Relaxed structures: Si0.75Ge0.25/Si0.09375Ge0.90625 on Si0.75Ge0.25(001)

Each layer is strained to the substrate's lattice, and an alloy is one quasirandom cell.

A superlattice of the two layers (Ge53Si43), relaxed in r2SCAN:
96
Lattice="7.7584 0 0 0 7.7584 0 0 0 33.6227" pbc="T T T"
Si 3.845 3.877 0.644
Si 3.878 0.004 0.687
Si 7.757 0.01 0.711
Si 0.033 3.87 0.668
Si 1.95 0.003 2.043
Si 5.806 0.018 2.036
Si 1.947 3.877 2.037
Ge 5.81 3.86 2.006
Si 1.971 1.939 3.386
Si 5.785 1.924 3.399
Si 1.946 5.82 3.399
Ge 5.812 5.836 3.435
Ge 0 1.933 4.742
Si 3.876 1.957 4.77
Si 0.033 5.825 4.773
Si 3.845 5.801 4.797
Si 3.854 3.872 6.144
Ge 3.876 0.006 6.171
Ge 0.026 3.897 6.163
Ge 0.003 7.74 6.193
Si 1.969 3.854 7.542
Si 1.945 0.025 7.567
Ge 5.788 3.883 7.56
Si 5.813 7.755 7.584
Si 1.946 1.942 8.916
Si 5.815 1.921 8.942
Ge 1.949 5.817 8.921
Si 5.811 5.839 8.949
Si 0.011 1.94 10.272
Si 3.87 1.936 10.285
Si 3.897 5.824 10.311
Si 7.742 5.82 10.298
Si 0.007 0.008 11.639
Si 3.873 0.004 11.646
Si 0.022 3.874 11.627
Si 3.858 3.877 11.634
Si 5.818 0.027 12.976
Si 1.937 3.885 13.003
Ge 5.822 3.853 13.002
Si 1.941 7.754 13
Si 1.959 1.936 14.336
Si 5.801 1.902 14.375
Si 1.935 5.824 14.37
Ge 5.825 5.86 14.391
Ge 0.012 1.901 15.733
Si 3.868 1.927 15.707
Si 3.852 5.83 15.737
Si 0.029 5.854 15.764
Ge 3.844 0.007 17.132
Ge 0 3.896 17.125
Ge 3.879 3.87 17.096
Si 0.033 7.741 17.16
Si 1.92 0.002 18.545
Ge 5.839 0.021 18.545
Ge 1.946 3.876 18.552
Ge 5.812 3.854 18.566
Ge 1.936 1.911 19.965
Si 5.821 1.933 19.972
Ge 1.942 5.847 19.963
Ge 5.815 5.821 19.981
Ge 3.905 1.932 21.389
Ge 7.731 1.936 21.392
Ge 0.003 5.821 21.414
Ge 3.875 5.825 21.421
Ge 7.757 3.874 22.849
Ge 3.883 0.006 22.858
Ge 7.754 0.004 22.853
Ge 3.88 3.872 22.854
Ge 1.938 0.005 24.295
Ge 5.82 0 24.301
Ge 1.934 3.874 24.301
Ge 5.824 3.878 24.308
Ge 1.935 1.936 25.748
Ge 1.935 5.822 25.746
Ge 5.824 1.932 25.752
Ge 5.824 5.826 25.75
Ge 0.003 1.909 27.207
Ge 3.877 1.936 27.185
Ge 3.882 5.822 27.189
Ge 7.757 5.849 27.212
Si 0.017 0.004 28.638
Ge 3.861 0.002 28.642
Ge 3.885 3.876 28.626
Ge 7.753 3.876 28.622
Si 1.911 -0.001 30.015
Ge 5.849 0.027 30.057
Ge 1.936 3.882 30.055
Ge 5.822 3.851 30.084
Ge 1.932 1.899 31.445
Si 5.825 1.932 31.491
Ge 5.827 5.825 31.49
Ge 1.929 5.861 31.453
Ge 3.89 1.925 32.886
Ge 7.747 1.928 32.903
Ge 0.009 5.831 32.937
Ge 3.868 5.836 32.908
